Relaxed surfaces of Al2CTe (Pna21)

Miller indices refer to the conventional cell with roughly a = 6.2 Å, b = 7.8 Å, c = 6.1 Å. A slab's termination, or an adsorbate's site, needn't be the most stable one. Unless it was free, the lattice is the bulk crystal's, which may come from another functional.

A (110) slab (24 Al, 12 C and 12 Te atoms), relaxed in r2SCAN with the first 16 atoms held:
48
Lattice="6.1388 0 0 0 9.9524 0 0 0 28.16" pbc="T T F"
Te 6.134 0.75 12.025
Al 2.681 0.677 12.624
C 3.057 8.681 12.575
Al 4.985 8.4 12.947
C 6.126 4.167 13.13
Al 1.916 3.751 13.339
Al 4.985 2.625 13.612
C 3.057 2.209 13.822
Al 1.916 7.929 14.005
Al 5.75 5.699 14.328
C 6.126 7.648 14.377
Te 3.065 5.626 14.926
Te 6.134 1.305 15.712
Al 2.681 1.907 15.748
Al 5.75 8.551 16.099
Te 3.065 9.153 16.135
Te 6.101 6.648 6.822
Al 2.417 6.554 7.942
C 3.095 4.805 8.001
Al 4.961 4.677 8.231
C 6.102 0.086 8.443
Al 4.96 8.509 8.514
Al 1.764 9.591 8.651
C 3.032 8.143 8.899
Al 1.886 3.839 9.09
Al 5.672 1.699 9.332
C 6.108 3.618 9.434
Te 3.05 1.583 9.979
Te 6.112 7.157 10.806
Al 2.7 7.773 10.837
Al 5.763 4.498 11.187
Te 3.07 5.079 11.33
Te 0.007 4.894 16.997
Al 2.704 4.764 17.41
C 3.061 2.811 17.498
Al 5.005 2.594 17.725
C 6.13 8.303 18.088
Al 1.958 7.952 18.298
C 3.071 6.316 18.63
Al 5.015 6.744 18.606
Al 2.002 2.02 18.967
Al 5.538 9.924 19.008
C 0.005 1.839 19.227
Te 3.066 9.684 20.08
Al 2.451 5.555 20.255
Al 5.54 3.067 20.58
Te 6.075 5.672 21.002
Te 2.994 3.252 21.35

A (100) slab (16 Al, 8 C and 8 Te atoms), relaxed in r2SCAN:
32
Lattice="6.1388 0 0 0 7.6435 0 0 0 25.6698" pbc="T T F"
Te 2.95 6.722 7.058
Al 5.344 6.269 7.721
C 3.077 2.903 7.915
Al 4.876 3.295 8.072
Al 1.976 4.414 8.23
Te 0.067 0.963 8.431
C 0.014 4.73 8.479
Al 2.756 1.358 8.953
Al 5.814 5.144 10.426
Te 3.092 4.842 10.74
C 3.099 0.936 10.871
Al 5.018 0.487 10.972
Al 1.968 7.113 11.534
C 0.036 6.673 11.635
Te 0.044 2.836 11.719
Al 2.741 2.459 12.111
Al 5.81 6.28 13.559
C 3.106 2.851 14.035
Te 3.114 6.658 13.951
Al 5.038 3.291 14.136
Al 1.949 4.309 14.698
C 0.029 4.758 14.798
Te 0.022 1.02 14.93
Al 2.745 1.322 15.244
Al 5.826 5.18 16.717
C 3.084 0.908 17.191
Te 3.137 4.785 17.239
Al 5.045 0.592 17.439
Al 1.806 7.117 17.598
C 0.007 6.725 17.755
Al 2.275 2.448 17.949
Te 6.02 2.901 18.612

A (110) slab (48 Al, 24 C and 24 Te atoms), relaxed in r2SCAN with the first 38 atoms held:
96
Lattice="9.9524 0 0 0 12.2777 0 0 0 28.9456" pbc="T T F"
Te 0.75 0.005 12.025
Te 0.75 6.143 12.025
C 8.681 3.082 12.575
Al 0.677 3.458 12.624
C 8.681 9.221 12.575
Al 0.677 9.597 12.624
Al 8.4 1.153 12.947
Al 8.4 7.292 12.947
C 4.167 0.013 13.13
C 4.167 6.151 13.13
Al 3.751 4.223 13.339
Al 3.751 10.362 13.339
Al 2.625 1.153 13.612
Al 2.625 7.292 13.612
C 2.209 3.082 13.822
C 2.209 9.221 13.822
Al 7.929 4.223 14.005
Al 7.929 10.362 14.005
Al 5.699 0.389 14.328
Al 5.699 6.528 14.328
C 7.648 0.013 14.377
C 7.648 6.151 14.377
Te 5.626 3.074 14.926
Te 5.626 9.213 14.926
Te 1.305 0.005 15.712
Al 1.907 3.458 15.748
Te 1.305 6.143 15.712
Al 1.907 9.597 15.748
Al 8.551 0.389 16.099
Te 9.153 3.074 16.135
Al 8.551 6.528 16.099
Te 9.153 9.213 16.135
Te 4.832 0.005 16.92
Te 4.832 6.143 16.92
C 2.81 3.082 17.47
Al 4.759 3.458 17.519
C 2.81 9.221 17.47
Al 4.759 9.597 17.519
Te 6.608 0.081 6.822
C 4.666 3.014 7.801
C 4.77 9.252 7.789
Al 6.537 9.848 7.942
Al 6.496 3 7.989
Al 4.487 1.157 8.136
C 0.028 6.132 8.349
C 0.14 12.268 8.327
Al 4.281 7.627 8.515
Al 8.587 1.09 8.565
Al 9.534 4.342 8.631
Al 9.612 10.505 8.616
Al 8.712 7.423 8.816
C 8.156 3.015 8.917
C 8.127 9.276 8.916
Al 3.871 10.406 9.037
Al 3.881 4.213 9.061
C 3.578 0.018 9.432
Al 1.648 0.418 9.377
C 3.558 6.125 9.447
Al 1.589 6.475 9.391
Te 1.567 3.09 9.926
Te 1.59 9.182 9.916
Te 7.129 6.137 10.675
Te 7.145 0.031 10.789
Al 7.758 3.415 10.861
Al 7.745 9.635 10.881
Al 4.475 0.377 11.191
Al 4.478 6.472 11.215
Te 5.058 3.091 11.285
Te 5.061 9.203 11.296
Al 2.564 1.158 17.722
Al 2.55 7.287 17.754
C 8.264 0.019 18.043
C 8.292 6.157 18.136
Al 7.936 10.337 18.313
Al 7.933 4.202 18.356
Al 6.721 1.131 18.595
Al 6.692 7.22 18.649
C 6.299 3.076 18.699
C 6.314 9.197 18.668
Al 1.989 4.175 18.924
Al 9.902 0.538 19.016
Al 1.995 10.269 18.959
C 1.829 6.127 19.102
C 1.858 12.271 19.191
Al 9.84 6.561 19.434
Te 9.692 2.99 20.041
Te 9.66 9.383 20.043
Al 5.506 3.755 20.299
Al 5.502 9.778 20.281
Al 3.117 0.59 20.497
Al 2.422 6.66 20.86
Te 5.69 0.018 20.979
Te 5.461 6.218 21.002
Te 3.205 9.293 21.34
Te 3.238 3.058 21.366
Te 0.258 6.224 22.165

A (210) slab (32 Al, 16 C and 16 Te atoms), relaxed in r2SCAN with the first 25 atoms held:
64
Lattice="6.1388 0 0 0 16.5626 0 0 0 25.3047" pbc="T T F"
C 3.057 12.72 10.875
Te 6.134 14.814 10.948
Al 4.985 12.342 11.148
Al 5.75 2.048 11.262
Te 3.065 2.612 11.474
Al 2.681 14.568 11.498
Te 6.134 4.747 11.692
Al 5.75 9.354 11.669
Al 2.681 5.311 11.905
Al 1.916 11.579 12.019
Te 3.065 9.107 12.219
C 6.126 11.201 12.292
C 6.126 1.19 13.013
Al 4.985 16.137 13.018
Al 1.916 0.73 13.09
C 3.057 15.677 13.095
C 3.057 5.665 13.817
Te 6.134 7.759 13.889
Al 4.985 5.287 14.089
Al 5.75 11.555 14.204
Al 2.681 7.513 14.44
Te 3.065 12.12 14.416
Al 5.75 2.299 14.61
Te 6.134 14.255 14.634
Al 2.681 14.819 14.846
C 6.101 15.316 7.234
Al 4.773 14.005 7.263
C 3.031 13.357 7.379
Al 1.71 14.692 7.374
Te 6.121 5.42 7.737
Te 2.954 9.503 8.098
C 3.092 3.327 8.204
Al 4.935 3.083 8.455
Te 0 11.807 8.598
Al 2.469 4.999 8.749
Al 5.694 16.51 8.657
Al 5.4 9.352 8.811
Al 2.726 12.336 8.945
Al 1.893 2.089 8.997
Te 3.037 16.249 9.243
C 6.116 1.767 9.319
Al 4.991 6.545 9.933
Al 1.952 7.858 10.032
C 6.12 8.188 10.136
C 3.038 6.225 10.171
Al 1.939 4.549 14.991
Te 3.072 2.068 15.219
C 0.001 4.179 15.231
C 3.072 8.651 16.013
Al 5.03 9.039 16.012
C 6.126 10.66 15.982
Al 1.951 10.333 16.184
C 3.074 15.064 16.802
Al 5.592 4.883 16.935
Al 2.312 0.232 16.954
Al 5.048 14.85 17.092
Te 6.008 0.942 17.221
Al 2.436 7.424 17.308
Al 5.563 11.924 17.386
Te 3.01 4.904 17.673
Al 1.875 13.74 17.687
Te 6.08 7.311 18.035
C 0.032 13.592 17.978
Te 3.075 11.44 18.406

A (011) slab (48 Al, 24 C and 24 Te atoms), relaxed in r2SCAN with the first 36 atoms held:
96
Lattice="9.8035 0 0 0 12.7479 0 0 0 28.6188" pbc="T T F"
Al 2.432 0.255 11.916
Al 7.334 2.932 11.916
Al 2.432 6.629 11.916
Al 7.334 9.305 11.916
Te 6.284 0.512 12.547
Te 1.383 2.675 12.547
Te 6.284 6.885 12.547
Te 1.383 9.049 12.547
C 7.784 3.548 13.741
Al 3.437 4.111 13.703
Al 8.338 5.449 13.703
C 2.882 6.013 13.741
C 7.784 9.922 13.741
Al 3.437 10.485 13.703
Al 8.338 11.823 13.703
C 2.882 12.386 13.741
Al 4.261 0.924 14.365
Al 9.162 2.262 14.365
Al 4.261 7.298 14.365
Al 9.162 8.636 14.365
C 9.246 0.361 14.915
C 4.344 2.826 14.915
C 9.246 6.735 14.915
C 4.344 9.2 14.915
Al 6.222 3.442 14.96
Al 1.321 6.119 14.96
Al 6.222 9.816 14.96
Al 1.321 12.492 14.96
Te 0.932 3.698 16.121
Te 5.833 5.862 16.121
Te 0.932 10.072 16.121
Te 5.833 12.236 16.121
Al 8.392 0.255 16.703
Al 3.49 2.932 16.703
Al 8.392 6.629 16.703
Al 3.49 9.305 16.703
Te 5.624 3.999 6.754
Te 0.722 11.936 6.754
Te 0.318 7.006 7.405
Te 5.219 8.929 7.405
Al 5.989 6.401 7.562
Al 1.088 9.534 7.562
C 1.757 3.63 9.047
Al 7.047 4.141 8.997
Al 2.146 11.794 8.997
C 6.659 12.305 9.047
Al 2.157 5.474 9.099
Al 7.059 10.461 9.099
C 6.819 6.072 9.243
C 1.918 9.863 9.243
Al 8.24 7.357 9.527
Al 3.339 8.577 9.527
Al 7.813 0.91 9.612
Al 2.911 2.277 9.612
C 3.196 0.378 10.034
C 8.098 2.809 10.034
Al 0.166 3.443 10.064
C 3.313 6.705 10.117
C 8.215 9.23 10.117
Al 5.068 12.492 10.064
Al 5.166 6.088 10.31
Al 0.264 9.847 10.31
Te 4.789 3.607 11.252
Te 9.69 5.868 11.326
Te 4.789 10.067 11.326
Te 9.691 12.328 11.252
Te 2.396 0.535 17.339
Te 7.298 2.652 17.339
Te 2.421 6.854 17.371
Te 7.323 9.08 17.371
Al 9.33 4.08 18.302
Al 4.428 11.855 18.302
C 8.807 5.97 18.549
C 3.906 9.965 18.549
C 3.936 3.593 18.591
Al 4.473 5.538 18.552
Al 9.374 10.397 18.552
C 8.838 12.342 18.591
Al 0.44 0.846 19.209
Al 5.342 2.341 19.209
Al 0.374 7.259 19.223
Al 5.276 8.676 19.223
C 5.396 0.405 19.547
C 0.494 2.782 19.547
Al 2.262 3.636 19.591
Al 7.13 6.056 19.584
C 5.415 6.819 19.593
C 0.514 9.115 19.593
Al 2.229 9.879 19.584
Al 7.164 12.299 19.591
Al 9.524 3.749 21.008
Al 4.622 12.186 21.008
Te 6.938 3.85 21.293
Te 2.036 12.084 21.293
Te 1.579 5.561 21.378
Te 6.481 10.373 21.378
